Relaxed point defects in FeMnSiAlCo4 (P4/mmm)

Each is one defect in a periodic cell, named by the atoms that it adds and removes. Nearby atoms may have rearranged, and its site needn't be the most stable one. Unless it was free, the lattice is the bulk crystal's, which may come from another functional.

Cu in place of one Mn atom (Al8Co32CuFe8Mn7Si8, net moment 79.7 μB), relaxed in r2SCAN:
64
Lattice="0 7.9447 -5.6283 7.9447 0 -5.6283 0 -7.9447 -5.6283" pbc="T T T"
Co 5.956 0.003 -15.463
Mn 5.963 -1.984 -14.069
Si 7.914 -0.033 -14.069
Co 5.956 0.003 -12.676
Al 5.962 -5.956 -11.255
Al 1.99 -1.984 -11.255
Al 5.962 -1.984 -11.255
Al 5.963 1.988 -11.255
Al 5.962 5.961 -11.255
Fe 0.006 0.004 -11.25
Fe 3.974 0.005 -11.25
Fe 3.974 3.972 -11.25
Co 3.975 -5.956 -9.835
Co 1.99 -3.971 -9.835
Co 5.956 -3.971 -9.834
Co 0.004 -1.99 -9.834
Co 3.976 -1.99 -9.834
Co 1.99 0.025 -9.802
Co 5.969 0.002 -9.835
Co 0.027 1.988 -9.802
Co 3.954 1.988 -9.803
Co 1.99 3.952 -9.803
Co 5.969 3.974 -9.834
Co 3.976 5.967 -9.834
Si 3.972 -7.938 -8.441
Mn 1.99 -5.956 -8.441
Mn 5.959 -5.956 -8.441
Si 0.008 -3.975 -8.441
Si 3.972 -3.974 -8.441
Si 7.914 -3.935 -8.441
Mn 1.99 -1.988 -8.441
Mn 5.963 -1.984 -8.441
Si 4.011 -0.033 -8.441
Cu 1.99 1.988 -8.441
Mn 5.966 1.988 -8.441
Si 4.011 4.009 -8.441
Co 1.99 0.025 -7.08
Co 0.027 1.988 -7.08
Co 3.954 1.988 -7.08
Co 1.99 3.952 -7.08
Co 3.975 -5.956 -7.047
Co 1.99 -3.971 -7.047
Co 5.956 -3.971 -7.048
Co 0.004 -1.99 -7.048
Co 3.976 -1.99 -7.048
Co 5.969 0.002 -7.048
Co 5.969 3.974 -7.048
Co 3.976 5.967 -7.048
Al 1.99 -5.956 -5.64
Fe 0.006 -3.972 -5.622
Al 1.99 -1.984 -5.627
Fe 0.006 0.004 -5.632
Fe 3.974 0.004 -5.632
Al 1.99 1.988 -5.613
Fe 0.006 3.972 -5.632
Fe 3.974 3.972 -5.632
Co 0.004 -1.978 -4.206
Co 1.99 0.003 -4.207
Co 0.005 1.988 -4.207
Mn 1.99 -1.98 -2.813
Si 0.008 0.006 -2.813
Co 0.004 -1.978 -1.419
Co 1.99 0.003 -1.419
Co 0.005 1.988 -1.419

Cu in place of one Fe atom (Al8Co32CuFe7Mn8Si8, net moment 78.3 μB), relaxed in r2SCAN:
64
Lattice="0 7.9447 -5.6283 7.9447 0 -5.6283 0 -7.9447 -5.6283" pbc="T T T"
Co 5.971 0 -15.45
Mn 5.957 -1.987 -14.066
Mn 5.957 1.987 -14.066
Co 5.952 0 -12.674
Al 5.955 -1.99 -11.257
Fe 3.962 0 -11.257
Al 5.955 1.99 -11.257
Co 3.975 -5.959 -9.833
Co 1.986 -3.969 -9.833
Co 5.959 -3.975 -9.833
Co 0 -1.974 -9.822
Co 3.969 -1.986 -9.833
Co 1.974 0 -9.822
Co 5.952 0 -9.84
Co 0 1.974 -9.822
Co 3.969 1.986 -9.833
Co 1.986 3.969 -9.833
Co 5.959 3.975 -9.833
Co 3.975 5.959 -9.833
Si 3.972 -3.972 -8.442
Mn 1.987 -1.987 -8.437
Mn 5.957 -1.987 -8.448
Si 0 0 -8.409
Si 3.972 0 -8.442
Mn 1.987 1.987 -8.437
Mn 5.957 1.987 -8.448
Si 3.972 3.972 -8.442
Co 3.969 -5.959 -7.052
Co 1.986 -3.975 -7.052
Co 5.959 -3.969 -7.052
Co 3.975 -1.986 -7.052
Co 5.971 0 -7.063
Co 3.975 1.986 -7.052
Co 1.986 3.975 -7.052
Co 5.959 3.969 -7.052
Co 3.969 5.959 -7.052
Co 0 -1.993 -7.045
Co 1.993 0 -7.045
Co 0 1.993 -7.045
Al 1.986 -5.959 -5.628
Fe 0 -3.982 -5.628
Fe 3.972 -3.972 -5.628
Al 1.99 -1.99 -5.628
Al 5.959 -1.986 -5.628
Fe 0 0 -5.628
Fe 3.982 0 -5.628
Al 1.99 1.99 -5.628
Al 5.959 1.986 -5.628
Fe 0 3.982 -5.628
Fe 3.972 3.972 -5.628
Al 1.986 5.959 -5.628
Co 0 -1.993 -4.211
Co 1.993 0 -4.211
Co 0 1.993 -4.211
Si 0 -3.972 -2.814
Mn 1.987 -1.987 -2.819
Si 0 0 -2.848
Si 3.972 0 -2.814
Mn 1.987 1.987 -2.819
Si 0 3.972 -2.814
Co 0 -1.974 -1.435
Co 1.974 0 -1.435
Co 0 1.974 -1.435
Cu 0 0 0

Cu in place of one Co atom (Al8Co31CuFe8Mn8Si8, net moment 82 μB), relaxed in r2SCAN:
64
Lattice="0 7.9447 -5.6283 7.9447 0 -5.6283 0 -7.9447 -5.6283" pbc="T T T"
Co 5.987 0.015 -15.461
Mn 5.96 -1.983 -14.072
Co 5.961 0 -12.677
Fe 3.979 -3.969 -11.253
Al 1.998 -1.985 -11.252
Al 5.955 -1.983 -11.252
Fe 3.974 0.001 -11.253
Al 2.022 1.988 -11.278
Al 5.966 1.988 -11.254
Fe 3.974 3.976 -11.253
Al 5.955 5.96 -11.252
Co 3.974 -5.956 -9.834
Co 1.991 -3.971 -9.832
Co 5.986 -3.983 -9.833
Co 0.004 -1.984 -9.834
Co 3.976 -1.984 -9.831
Co 1.966 0.015 -9.833
Co 5.962 0.003 -9.832
Cu 0.004 1.988 -9.831
Co 3.979 1.988 -9.834
Co 1.966 3.962 -9.833
Co 5.962 3.974 -9.832
Co 3.976 5.961 -9.831
Mn 1.988 -5.956 -8.441
Mn 5.919 -5.956 -8.417
Si 3.974 -3.966 -8.444
Mn 1.993 -1.983 -8.444
Mn 5.96 -1.985 -8.444
Si 0.004 -0.062 -8.396
Si 3.978 -0.002 -8.444
Mn 2.034 1.988 -8.416
Mn 5.965 1.988 -8.441
Si 0.004 4.039 -8.396
Si 3.978 3.979 -8.444
Mn 1.992 5.96 -8.444
Si 3.974 7.943 -8.444
Co 1.991 -3.97 -7.051
Co 3.976 -1.984 -7.052
Co 5.962 0.002 -7.051
Co 0.004 1.988 -7.077
Co 5.962 3.975 -7.051
Co 3.976 5.961 -7.052
Co 0.004 -5.956 -7.029
Co 3.976 -5.956 -7.05
Co 5.961 -3.968 -7.048
Co 0.004 -1.995 -7.043
Co 1.991 0 -7.048
Co 3.977 1.988 -7.049
Co 1.991 3.976 -7.048
Fe 0.004 -3.925 -5.669
Al 5.93 1.988 -5.65
Al 1.998 -1.983 -5.624
Fe 0.004 0.006 -5.626
Fe 3.979 0.001 -5.624
Al 1.987 1.988 -5.625
Fe 0.004 3.971 -5.626
Co 0.004 -1.984 -4.205
Co 1.991 0.003 -4.204
Co 0.004 1.988 -4.204
Si 0.004 0.009 -2.823
Si 0.004 3.968 -2.823
Co 0.004 -1.973 -1.414
Co 1.991 0.002 -1.423
Fe 0.004 -0.042 -0.04

Cu in place of one Al atom (Al7Co32CuFe8Mn8Si8, net moment 80.8 μB), relaxed in r2SCAN:
64
Lattice="0 7.9447 -5.6283 7.9447 0 -5.6283 0 -7.9447 -5.6283" pbc="T T T"
Co 5.958 0 -15.461
Si 7.943 -0.002 -14.07
Co 5.959 0 -12.68
Co 7.943 1.986 -12.68
Al 5.959 -1.986 -11.257
Fe 3.962 0.011 -11.257
Al 5.957 1.986 -11.257
Co 3.974 -5.959 -9.834
Co 1.986 -3.971 -9.834
Co 5.958 -3.972 -9.833
Co 0 -1.986 -9.833
Co 3.972 -1.986 -9.833
Co 1.986 0.003 -9.833
Co 5.959 0 -9.833
Co 0.003 1.986 -9.833
Co 3.969 1.986 -9.833
Co 7.943 1.986 -9.834
Co 1.986 3.969 -9.833
Co 5.959 3.972 -9.833
Co 3.972 5.959 -9.833
Mn 1.986 -5.959 -8.436
Mn 5.959 -5.959 -8.442
Si 3.974 -3.971 -8.444
Si 7.943 -3.971 -8.441
Mn 1.986 -1.986 -8.442
Mn 5.959 -1.986 -8.442
Si 3.974 -0.002 -8.441
Si 7.943 -0.002 -8.444
Mn 1.986 1.986 -8.449
Mn 5.959 1.986 -8.442
Si 3.974 3.974 -8.441
Si 7.943 3.974 -8.444
Mn 5.959 5.959 -8.442
Co 3.969 -5.959 -7.052
Co 1.986 -3.976 -7.052
Co 5.959 -3.972 -7.052
Co 0 -1.986 -7.052
Co 3.972 -1.986 -7.052
Co 1.986 -0.001 -7.051
Co 5.958 0 -7.052
Co 3.974 1.986 -7.051
Co 1.986 3.974 -7.051
Co 5.958 3.972 -7.052
Co 3.972 5.958 -7.052
Fe 0.011 -7.934 -5.628
Cu 1.986 -5.959 -5.628
Fe 0.011 -3.983 -5.628
Fe 3.962 -3.983 -5.628
Al 1.986 -1.987 -5.628
Al 5.959 -1.986 -5.628
Fe 0 0 -5.628
Fe 3.973 0 -5.628
Al 1.986 1.986 -5.628
Al 5.96 1.986 -5.628
Fe 0 3.973 -5.628
Fe 3.973 3.973 -5.628
Al 1.986 5.96 -5.628
Co 0 -1.986 -4.205
Co 1.986 -0.001 -4.205
Mn 1.986 -1.986 -2.814
Si 3.974 -0.002 -2.815
Co 0 -1.986 -1.424
Co 1.986 0.003 -1.424
Co 0.003 1.986 -1.424

Cu in place of one Si atom (Al8Co32CuFe8Mn8Si7, net moment 81.4 μB), relaxed in r2SCAN:
64
Lattice="0 7.9447 -5.6283 7.9447 0 -5.6283 0 -7.9447 -5.6283" pbc="T T T"
Mn 5.965 -1.982 -14.069
Mn 5.965 1.986 -14.069
Co 5.936 0.002 -12.67
Al 5.961 -5.956 -11.257
Fe 3.976 -3.97 -11.255
Al 1.991 -1.985 -11.257
Al 5.962 -1.985 -11.253
Fe 3.976 0.002 -11.255
Al 5.961 1.989 -11.253
Fe 3.976 3.975 -11.255
Fe 0.004 0.002 -11.232
Co 3.973 -5.954 -9.833
Co 1.992 -3.974 -9.833
Co 5.96 -3.967 -9.833
Co 3.98 -1.986 -9.833
Co 2.017 0.002 -9.841
Co 5.965 0.002 -9.83
Co 3.98 1.991 -9.833
Co 1.992 3.978 -9.833
Co 5.96 3.971 -9.833
Co 3.973 5.959 -9.833
Mn 1.99 -5.957 -8.441
Si 3.976 -3.97 -8.441
Mn 1.988 -1.982 -8.441
Mn 5.963 -1.984 -8.441
Cu 0.004 0.002 -8.441
Si 3.991 0.002 -8.441
Mn 1.988 1.986 -8.441
Mn 5.963 1.988 -8.441
Si 3.976 3.974 -8.441
Mn 1.99 5.961 -8.441
Co 5.965 0.002 -7.052
Co 3.973 -5.954 -7.049
Co 1.992 -3.974 -7.049
Co 5.96 -3.966 -7.049
Co 0.004 -2.011 -7.042
Co 3.98 -1.986 -7.049
Co 2.017 0.002 -7.041
Co 0.004 2.015 -7.041
Co 3.98 1.991 -7.049
Co 1.992 3.978 -7.049
Co 5.96 3.971 -7.049
Co 3.973 5.958 -7.049
Al 1.991 -5.955 -5.629
Fe 0.004 -3.97 -5.627
Al 1.991 -1.985 -5.625
Al 5.962 -1.985 -5.629
Fe 0.004 0.002 -5.65
Fe 3.976 0.002 -5.627
Al 1.991 1.989 -5.625
Fe 0.004 3.975 -5.627
Co 0.004 -5.93 -4.213
Co 0.004 -1.981 -4.202
Co 1.987 0.002 -4.202
Co 5.936 0.002 -4.212
Co 0.004 1.986 -4.202
Co 0.004 5.934 -4.212
Si 0.004 -3.956 -2.813
Si 0.004 0.002 -2.813
Si 3.962 0.002 -2.813
Si 0.004 3.96 -2.813
Co 0.004 -1.981 -1.423
Co 1.987 0.002 -1.424
Co 0.004 1.986 -1.424
